Relaxed structures from a DFT study of these cases:
- tetrakis(dimethylamido)hafnium adsorbed on a full inhibitor layer of 1,2,4-triazole (bound by triazole + OH* → C2H2N3* + H2O; 4.2 per nm²) on amorphous HfO2 with 6.7 OH per nm²
- the reaction Hf(NMe2)4 → HfC8H24N4(H)* (in which the surface's O-H bond parts, with what it took from the surface in brackets; Hf(NMe2)4 = tetrakis(dimethylamido)hafnium) at a full inhibitor layer of 1,2,4-triazole (bound by triazole + OH* → C2H2N3* + H2O; 4.2 per nm²) on amorphous HfO2 with 6.7 OH per nm²
- the reaction [C2H2N3]* + Hf(NMe2)4 → NMe2* + [C2H2N3]Hf(NMe2)3* (Hf(NMe2)4 = tetrakis(dimethylamido)hafnium) at a full inhibitor layer of 1,2,4-triazole (bound by triazole + OH* → C2H2N3* + H2O; 4.2 per nm²) on amorphous HfO2 with 6.7 OH per nm²
- the reaction O-H* + Hf(NMe2)4 → O-Hf(NMe2)3* + HNMe2 (Hf(NMe2)4 = tetrakis(dimethylamido)hafnium) at a full inhibitor layer of 1,2,4-triazole (bound by triazole + OH* → C2H2N3* + H2O; 4.2 per nm²) on amorphous HfO2 with 6.7 OH per nm²
- tetrakis(dimethylamido)hafnium adsorbed on a full inhibitor layer of 1,2,4-triazole (bound by triazole + OH* → C2H2N3* + H2O; 4.2 per nm²), less one molecule per cell, on amorphous HfO2 with 6.7 OH per nm²
- the reaction O-H* + Hf(NMe2)4 → O-Hf(NMe2)3* + HNMe2 (Hf(NMe2)4 = tetrakis(dimethylamido)hafnium) at a full inhibitor layer of 1,2,4-triazole (bound by triazole + OH* → C2H2N3* + H2O; 4.2 per nm²), less one molecule per cell, on amorphous HfO2 with 6.7 OH per nm²
- the reaction [C2H2N3]* + Hf(NMe2)4 → NMe2* + [C2H2N3]Hf(NMe2)3* (Hf(NMe2)4 = tetrakis(dimethylamido)hafnium) at a full inhibitor layer of 1,2,4-triazole (bound by triazole + OH* → C2H2N3* + H2O; 4.2 per nm²), less one molecule per cell, on amorphous HfO2 with 6.7 OH per nm²
- the reaction Hf(NMe2)4 → HfC8H24N4(H)* (in which the surface's O-H bond parts, with what it took from the surface in brackets; Hf(NMe2)4 = tetrakis(dimethylamido)hafnium) at a full inhibitor layer of 1,2,4-triazole (bound by triazole + OH* → C2H2N3* + H2O; 4.2 per nm²), less one molecule per cell, on amorphous HfO2 with 6.7 OH per nm²

They can include metastable forms and reference structures, such as a clean host or a free molecule. Learned potentials proposed many of the starting structures, and made any amorphous part.

A slab (C16H42Hf29N16O59), relaxed in r2SCAN+rVV10 with the first 49 atoms held:
162
Lattice="11.0452 0 0 -0.3012 10.8186 0 0 0 32.5" pbc="T T F"
H 3.936 6.808 6
O 4.147 7.473 6.655
H 0.503 1.544 7.021
H 2.618 3.776 7.005
O 1.034 0.885 7.479
O 1.971 3.436 7.627
H 6.892 8.544 7.691
O 1.544 9.102 7.869
O 9.528 8.735 8.066
Hf 3.057 7.979 8.209
H 4.377 10.627 8.22
O 2.018 6.307 8.3
O 4.565 9.685 8.312
O 6.901 8.257 8.61
Hf -0.088 9.996 8.559
O 10.165 4.413 8.75
Hf 2.333 1.742 8.914
O 4.261 1.958 8.916
Hf 1.026 4.792 8.981
H 6.879 6.044 8.958
O 9.872 0.572 9.287
O 6.962 5.309 9.578
O 7.571 2.533 9.751
Hf 8.725 8.243 9.782
O 1.72 0.124 9.932
Hf 5.617 9.168 10.042
O 1.548 3.061 10.13
Hf 8.717 4.309 10.109
O 3.958 7.954 10.117
Hf 5.618 2.347 10.356
O 9.403 6.454 10.389
O 10.53 9.066 10.431
O 5.564 0.263 10.567
Hf 8.797 1.012 10.78
O 7.66 9.826 10.836
O 0.983 5.385 10.872
O 5.046 4.194 10.951
O 6.887 7.56 10.973
O 9.74 2.813 11.216
Hf 6.206 5.764 11.69
O 1.466 8.172 11.661
Hf 0.733 10.249 11.7
Hf -0.152 6.857 11.828
Hf 0.517 3.438 11.92
O 7.726 4.499 11.956
O 4.279 2.079 12.061
O 6.846 1.814 12.203
Hf 3.387 7.977 12.179
O 5.192 9.052 12.168
O 9.983 0.167 12.239
O 1.023 1.472 12.331
O 4.165 6.125 12.364
O 10.306 5.044 12.604
O 2.823 10.216 12.555
Hf 5.099 0.295 12.683
Hf 4.03 3.948 12.801
O 9.361 8.105 12.794
Hf 7.355 8.711 12.75
O 2.094 4.036 13.236
O 6.725 6.898 13.443
Hf 7.534 3.156 13.523
O 6.649 10.462 13.541
O 5.816 4.305 13.563
O 0.44 9.903 13.71
O 0.367 6.913 13.909
Hf 10.794 1.051 13.962
O -0.027 3.124 14.088
O 8.887 1.725 14.201
O 2.96 8.191 14.228
O 8.294 4.808 14.617
Hf 10.296 5.104 14.618
O 4.382 0.276 14.66
Hf 10.13 8.592 14.733
Hf 2.248 10.105 14.729
O 3.876 3.068 14.92
H 5.863 4.838 14.916
O 7.883 8.724 14.916
O 6.664 2.003 15.036
Hf 7.903 0.204 15.149
O 1.588 1.174 15.072
Hf 1.827 3.216 15.212
Hf 7.513 6.596 15.266
Hf 1.872 6.902 15.418
O 9.593 10.525 15.375
O 0.985 5.078 15.644
O 3.54 5.853 15.573
O 9.513 6.816 15.664
O 6.063 5.267 15.834
O 0.87 8.652 15.848
Hf 5.001 1.791 16.031
N 9.927 3.698 16.486
O 6.593 0.225 16.781
N -0.054 2.906 16.819
Hf 4.422 4.949 17.028
N 2.651 10.353 17.001
O 2.662 3.624 17.149
H 7.983 3.875 17.297
H 6.017 10.268 17.28
N 3.67 0.63 17.401
C 8.97 3.433 17.351
N 6.863 7.126 17.388
O 5.275 3.159 17.459
H 1.928 3.947 17.681
N 1.991 6.755 17.733
C 10.622 2.22 17.885
H 8.211 8.658 17.925
H 1.042 9.364 17.909
N 5.757 6.613 18.033
C 1.773 10.144 17.982
C 7.333 8.083 18.186
N 9.356 2.52 18.277
H 0.213 1.512 18.397
N 2.954 6.049 18.409
H 0.12 7.499 18.362
C 3.159 0.995 18.574
C 1.03 6.983 18.627
H 6.484 2.488 18.822
N 2.171 0.202 18.991
H 8.87 10.686 18.992
H 3.509 1.873 19.089
C 5.662 7.324 19.159
N 6.619 8.251 19.304
H 10.486 10.102 19.398
H 7.017 0.206 19.517
H 8.203 4.961 19.564
H 5.311 0.623 19.672
C 2.493 5.924 19.655
H 9.679 5.907 19.745
N 6.662 2.276 19.816
N 1.299 6.493 19.842
C 9.533 10.436 19.829
H 4.867 7.17 19.871
C 6.312 0.852 20.04
H 4.733 3.08 20.198
C 8.943 5.311 20.298
H 6.081 4.204 20.444
H 3.046 5.406 20.428
H 9.088 9.584 20.367
Hf 8.817 2.378 20.587
C 5.758 3.168 20.567
N 10.028 0.764 20.693
N 9.556 4.199 21
H 8.414 5.989 20.987
H 6.359 0.637 21.106
H 0.948 0.304 21.303
H 5.793 2.91 21.623
H 0.256 5.197 21.647
C 11.004 0.494 21.733
C 10.46 4.623 22.048
H 10.415 10.434 22.329
H 0.028 1.346 22.414
H 8.284 0 22.517
N 8.126 2.098 22.52
H 10.845 3.75 22.581
H 9.944 5.261 22.781
H 7.773 4.129 22.943
C 7.973 0.813 23.175
C 7.705 3.151 23.423
H 6.928 0.625 23.476
H 6.664 3.012 23.764
H 8.576 0.755 24.094
H 8.326 3.177 24.331

A slab (C16H42Hf29N16O59), relaxed in r2SCAN+rVV10 with the first 49 atoms held:
162
Lattice="11.0452 0 0 -0.3012 10.8186 0 0 0 32.5" pbc="T T F"
H 3.936 6.808 6
O 4.147 7.473 6.655
H 0.503 1.544 7.021
H 2.618 3.776 7.005
O 1.034 0.885 7.479
O 1.971 3.436 7.627
H 6.892 8.544 7.691
O 1.544 9.102 7.869
O 9.528 8.735 8.066
Hf 3.057 7.979 8.209
H 4.377 10.627 8.22
O 2.018 6.307 8.3
O 4.565 9.685 8.312
O 6.901 8.257 8.61
Hf -0.088 9.996 8.559
O 10.165 4.413 8.75
Hf 2.333 1.742 8.914
O 4.261 1.958 8.916
Hf 1.026 4.792 8.981
H 6.879 6.044 8.958
O 9.872 0.572 9.287
O 6.962 5.309 9.578
O 7.571 2.533 9.751
Hf 8.725 8.243 9.782
O 1.72 0.124 9.932
Hf 5.617 9.168 10.042
O 1.548 3.061 10.13
Hf 8.717 4.309 10.109
O 3.958 7.954 10.117
Hf 5.618 2.347 10.356
O 9.403 6.454 10.389
O 10.53 9.066 10.431
O 5.564 0.263 10.567
Hf 8.797 1.012 10.78
O 7.66 9.826 10.836
O 0.983 5.385 10.872
O 5.046 4.194 10.951
O 6.887 7.56 10.973
O 9.74 2.813 11.216
Hf 6.206 5.764 11.69
O 1.466 8.172 11.661
Hf 0.733 10.249 11.7
Hf -0.152 6.857 11.828
Hf 0.517 3.438 11.92
O 7.726 4.499 11.956
O 4.279 2.079 12.061
O 6.846 1.814 12.203
Hf 3.387 7.977 12.179
O 5.192 9.052 12.168
O 9.989 0.175 12.21
O 1.021 1.487 12.343
O 4.155 6.116 12.373
O 2.818 10.189 12.527
O 10.318 5.044 12.608
Hf 5.149 0.282 12.663
Hf 4.03 3.947 12.786
O 9.347 8.099 12.789
Hf 7.324 8.751 12.795
O 2.095 3.99 13.25
O 6.696 6.901 13.453
Hf 7.535 3.131 13.552
O 5.812 4.277 13.569
O 6.611 10.458 13.638
O 0.441 9.89 13.689
Hf 10.746 1.056 13.937
O 0.369 6.916 13.914
O -0.053 3.136 14.145
O 2.946 8.222 14.236
O 8.858 1.724 14.25
O 4.241 0.401 14.554
O 8.311 4.798 14.596
Hf 10.308 5.116 14.616
Hf 10.095 8.561 14.706
Hf 2.188 10.115 14.709
H 5.908 4.732 14.918
O 7.889 8.666 14.946
O 3.88 3.179 15.005
O 1.521 1.189 15.11
O 6.664 2.065 15.188
Hf 1.802 3.211 15.218
O 9.609 10.471 15.209
Hf 7.496 6.577 15.257
Hf 7.944 0.209 15.396
Hf 1.85 6.956 15.427
O 1.041 5.092 15.625
O 3.596 6.01 15.583
O 9.503 6.789 15.672
Hf 4.924 1.668 15.944
O 6.105 5.138 15.856
O 0.858 8.677 15.854
O 5.818 10.752 16.435
N 9.961 3.912 16.621
Hf 4.374 4.945 16.921
N -0.053 3.121 17.032
H 5.577 10.052 17.044
N 2.591 10.426 17.033
H 10.717 0.055 17.209
O 2.735 3.56 17.165
N 6.746 7.108 17.339
N 8.631 0.303 17.47
N 3.647 0.663 17.475
O 5.367 3.085 17.545
H 6.322 3.205 17.459
C 9.13 4.026 17.631
H 8.221 4.611 17.598
H 2.068 3.813 17.81
N 1.978 6.749 17.751
H 7.973 8.742 17.856
C 9.632 10.673 17.933
N 5.757 6.447 18.038
H 1.027 9.386 17.964
C 1.771 10.152 18.048
C 7.217 8.037 18.169
H 9.671 9.584 18.154
C 10.735 2.803 18.285
H 6.849 0.968 18.402
N 2.961 6.011 18.354
H 0.184 7.553 18.522
C 7.818 0.524 18.631
C 3.231 0.93 18.709
N 9.568 3.355 18.725
C 1.094 7.004 18.713
H 10.212 0.334 18.88
H 0.322 2.167 18.887
N 2.246 0.125 19.117
C 5.73 7.044 19.231
H 7.34 10.443 19.246
H 8.336 1.225 19.325
H 3.659 1.732 19.289
N 6.621 8.031 19.369
C 2.594 5.892 19.63
N 1.439 6.501 19.906
H 5.072 3.123 20.007
H 5.033 6.76 20.003
H 3.184 5.349 20.355
H 6.144 4.443 20.465
H 10.589 5.157 20.592
H 9.683 6.662 20.611
H 5.627 0.805 20.72
Hf 8.677 3.155 20.775
C 5.729 3.487 20.806
N 6.786 2.534 21.099
H 9.227 0.211 21.177
C 9.898 5.755 21.192
H 10.989 0.188 21.269
C 6.248 1.252 21.508
N 8.686 5.019 21.5
H 7.049 0.548 21.737
C 10.084 0.614 21.721
N 10.113 2.07 21.666
H 5.116 3.691 21.698
H 7.437 6.703 21.742
H 1.156 2.208 21.923
H 10.443 6.059 22.096
H 0.251 3.681 22.333
C 7.758 5.805 22.287
H 5.624 1.356 22.406
C 0.227 2.59 22.368
H 6.879 5.218 22.55
H 10.022 0.261 22.76
H 8.231 6.137 23.221
H 0.219 2.287 23.424

A slab (C16H42Hf29N16O59), relaxed in r2SCAN+rVV10 with the first 49 atoms held:
162
Lattice="11.0452 0 0 -0.3012 10.8186 0 0 0 32.5" pbc="T T F"
H 3.936 6.808 6
O 4.147 7.473 6.655
H 0.503 1.544 7.021
H 2.618 3.776 7.005
O 1.034 0.885 7.479
O 1.971 3.436 7.627
H 6.892 8.544 7.691
O 1.544 9.102 7.869
O 9.528 8.735 8.066
Hf 3.057 7.979 8.209
H 4.377 10.627 8.22
O 2.018 6.307 8.3
O 4.565 9.685 8.312
O 6.901 8.257 8.61
Hf -0.088 9.996 8.559
O 10.165 4.413 8.75
Hf 2.333 1.742 8.914
O 4.261 1.958 8.916
Hf 1.026 4.792 8.981
H 6.879 6.044 8.958
O 9.872 0.572 9.287
O 6.962 5.309 9.578
O 7.571 2.533 9.751
Hf 8.725 8.243 9.782
O 1.72 0.124 9.932
Hf 5.617 9.168 10.042
O 1.548 3.061 10.13
Hf 8.717 4.309 10.109
O 3.958 7.954 10.117
Hf 5.618 2.347 10.356
O 9.403 6.454 10.389
O 10.53 9.066 10.431
O 5.564 0.263 10.567
Hf 8.797 1.012 10.78
O 7.66 9.826 10.836
O 0.983 5.385 10.872
O 5.046 4.194 10.951
O 6.887 7.56 10.973
O 9.74 2.813 11.216
Hf 6.206 5.764 11.69
O 1.466 8.172 11.661
Hf 0.733 10.249 11.7
Hf -0.152 6.857 11.828
Hf 0.517 3.438 11.92
O 7.726 4.499 11.956
O 4.279 2.079 12.061
O 6.846 1.814 12.203
Hf 3.387 7.977 12.179
O 5.192 9.052 12.168
O 9.98 0.173 12.218
O 1.018 1.481 12.341
O 4.157 6.122 12.375
O 2.816 10.19 12.539
O 10.311 5.045 12.605
Hf 5.158 0.285 12.674
Hf 4.034 3.945 12.784
O 9.348 8.099 12.796
Hf 7.324 8.754 12.803
O 2.093 4.011 13.219
O 6.708 6.901 13.462
Hf 7.527 3.134 13.556
O 5.818 4.314 13.568
O 0.434 9.881 13.692
O 6.614 10.457 13.653
Hf 10.735 1.047 13.937
O 0.365 6.91 13.91
O -0.047 3.129 14.115
O 2.945 8.21 14.234
O 8.855 1.742 14.265
O 4.248 0.388 14.571
O 8.31 4.794 14.614
Hf 10.305 5.101 14.608
Hf 10.084 8.565 14.712
Hf 2.189 10.114 14.71
O 3.893 3.166 14.91
H 5.894 4.757 14.882
O 7.896 8.655 14.96
O 1.537 1.175 15.084
O 6.622 2.069 15.162
Hf 1.815 3.196 15.161
O 9.601 10.473 15.225
Hf 7.498 6.581 15.273
Hf 7.938 0.245 15.43
Hf 1.836 6.955 15.397
O 1.055 5.072 15.599
O 3.567 5.994 15.607
O 9.514 6.777 15.689
O 6.086 5.158 15.847
O 0.851 8.66 15.862
Hf 4.891 1.686 15.959
O 5.815 10.783 16.461
N 10.041 3.871 16.611
N 0.031 3.054 16.946
Hf 4.389 4.947 16.923
N 2.594 10.381 17.042
O 2.843 3.421 17.076
H 10.691 0.001 17.237
H 5.66 10.223 17.225
N 6.679 7.165 17.345
N 8.627 0.428 17.48
N 3.673 0.591 17.497
O 5.396 3.111 17.549
H 6.355 3.218 17.489
C 9.453 4.226 17.732
H 2.26 3.442 17.838
H 8.604 4.894 17.772
N 1.85 6.636 17.755
H 7.782 8.914 17.808
N 5.582 6.593 17.965
H 1.137 9.228 18.032
C 9.608 10.794 17.992
C 6.987 8.231 18.084
C 1.874 10.005 18.105
H -0.165 7.093 18.2
C 0.011 2.963 18.262
H 6.841 1.158 18.366
N 2.76 5.827 18.384
H 9.566 9.756 18.393
C 0.741 6.569 18.473
C 7.828 0.787 18.641
H 10.24 0.583 18.848
C 3.379 0.744 18.785
H 0.695 2.344 18.829
N 10.061 3.698 18.818
C 5.331 7.379 19.015
N 6.175 8.406 19.136
H 8.327 1.575 19.229
N 2.143 10.709 19.215
H 7.372 10.759 19.332
H 3.873 1.489 19.393
C 2.136 5.331 19.446
N 0.864 5.754 19.54
H 4.507 7.193 19.686
H 7.463 5.047 19.797
H 6.907 3.361 19.874
H 2.6 4.654 20.15
C 7.229 4.219 20.481
H 10.371 8.612 20.647
Hf 10.14 4.761 20.845
H 6.361 4.551 21.074
H 8.026 7.946 21.111
H 10.796 2.084 21.171
H 0.633 7.531 21.152
N 8.362 3.898 21.324
N 9.734 6.703 21.342
C 10.656 7.832 21.369
H 1.494 2.091 21.478
H 7.753 1.915 21.752
H 7.708 6.354 21.824
C 8.424 7.172 21.781
C 0.526 2.439 21.865
N 0.477 3.887 22.005
C 8.043 2.845 22.263
H 10.651 8.303 22.362
H 2.476 4.12 22.649
H 0.348 1.932 22.823
H 8.49 7.612 22.786
H 8.9 2.631 22.903
H 7.205 3.135 22.915
C 1.451 4.401 22.938
H 1.396 5.49 22.985
H 1.287 4.009 23.951

A slab (C8H18Hf28N12O59), relaxed in r2SCAN+rVV10 with the first 49 atoms held:
125
Lattice="11.0452 0 0 -0.3012 10.8186 0 0 0 27.5" pbc="T T F"
H 3.936 6.808 6
O 4.147 7.473 6.655
H 0.503 1.544 7.021
H 2.618 3.776 7.005
O 1.034 0.885 7.479
O 1.971 3.436 7.627
H 6.892 8.544 7.691
O 1.544 9.102 7.869
O 9.528 8.735 8.066
Hf 3.057 7.979 8.209
H 4.377 10.627 8.22
O 2.018 6.307 8.3
O 4.565 9.685 8.312
O 6.901 8.257 8.61
Hf -0.088 9.996 8.559
O 10.165 4.413 8.75
Hf 2.333 1.742 8.914
O 4.261 1.958 8.916
Hf 1.026 4.792 8.981
H 6.879 6.044 8.958
O 9.872 0.572 9.287
O 6.962 5.309 9.578
O 7.571 2.533 9.751
Hf 8.725 8.243 9.782
O 1.72 0.124 9.932
Hf 5.617 9.168 10.042
O 1.548 3.061 10.13
Hf 8.717 4.309 10.109
O 3.958 7.954 10.117
Hf 5.618 2.347 10.356
O 9.403 6.454 10.389
O 10.53 9.066 10.431
O 5.564 0.263 10.567
Hf 8.797 1.012 10.78
O 7.66 9.826 10.836
O 0.983 5.385 10.872
O 5.046 4.194 10.951
O 6.887 7.56 10.973
O 9.74 2.813 11.215
Hf 6.206 5.764 11.69
O 1.466 8.172 11.661
Hf 0.733 10.249 11.7
Hf -0.152 6.857 11.828
Hf 0.517 3.438 11.92
O 7.726 4.499 11.956
O 4.279 2.079 12.061
O 6.846 1.814 12.203
Hf 3.387 7.977 12.179
O 5.192 9.052 12.168
O 9.987 0.162 12.219
O 1.022 1.47 12.324
O 4.164 6.126 12.362
O 10.313 5.051 12.617
O 2.828 10.207 12.556
Hf 5.119 0.29 12.675
Hf 4.035 3.95 12.797
O 9.35 8.104 12.784
Hf 7.337 8.728 12.784
O 2.099 4.017 13.223
Hf 7.522 3.158 13.516
O 6.717 6.896 13.457
O 5.818 4.324 13.568
O 6.631 10.469 13.629
O 0.43 9.888 13.699
Hf 10.771 1.043 13.931
O 0.36 6.913 13.919
O -0.04 3.117 14.069
O 8.862 1.723 14.173
O 2.948 8.187 14.235
O 8.302 4.793 14.616
Hf 10.303 5.098 14.637
O 4.343 0.286 14.651
Hf 10.096 8.573 14.713
Hf 2.204 10.091 14.741
O 3.895 3.095 14.911
O 7.891 8.684 14.925
O 1.587 1.165 15.04
H 5.894 4.761 14.962
O 6.612 2.044 15.06
Hf 1.822 3.201 15.183
Hf 7.918 0.265 15.261
Hf 7.505 6.577 15.279
O 9.585 10.491 15.301
Hf 1.838 6.923 15.416
O 3.547 5.88 15.525
O 1.023 5.057 15.618
O 9.505 6.798 15.666
O 0.855 8.664 15.846
O 6.094 5.167 15.893
Hf 4.927 1.695 15.981
N 9.98 3.694 16.535
O 6.437 0.211 16.719
N -0.028 2.812 16.743
H 7.903 3.456 16.67
C 8.879 3.018 16.812
Hf 4.356 4.999 16.969
N 2.615 10.354 17.01
C 10.45 1.675 17.122
O 2.784 3.487 17.093
N 9.098 1.735 17.158
H -0.023 0.786 17.333
N 6.719 7.215 17.31
N 3.756 0.516 17.462
H 5.959 10.444 17.466
O 5.308 3.12 17.581
N 1.897 6.688 17.716
H 7.941 8.882 17.738
H 6.243 3.153 17.813
H 2.132 3.543 17.8
N 5.506 6.813 17.84
C 7.026 8.343 17.943
H 1.162 9.225 18.029
C 1.93 9.97 18.093
H -0.025 7.315 18.329
N 2.845 5.938 18.365
C 0.887 6.794 18.581
C 5.188 7.763 18.726
C 3.528 0.631 18.77
N 6.103 8.737 18.824
N 2.283 10.615 19.21
H 4.274 7.741 19.297
H 4.067 1.339 19.382
C 2.332 5.674 19.571
N 1.113 6.186 19.749
H 2.868 5.104 20.316
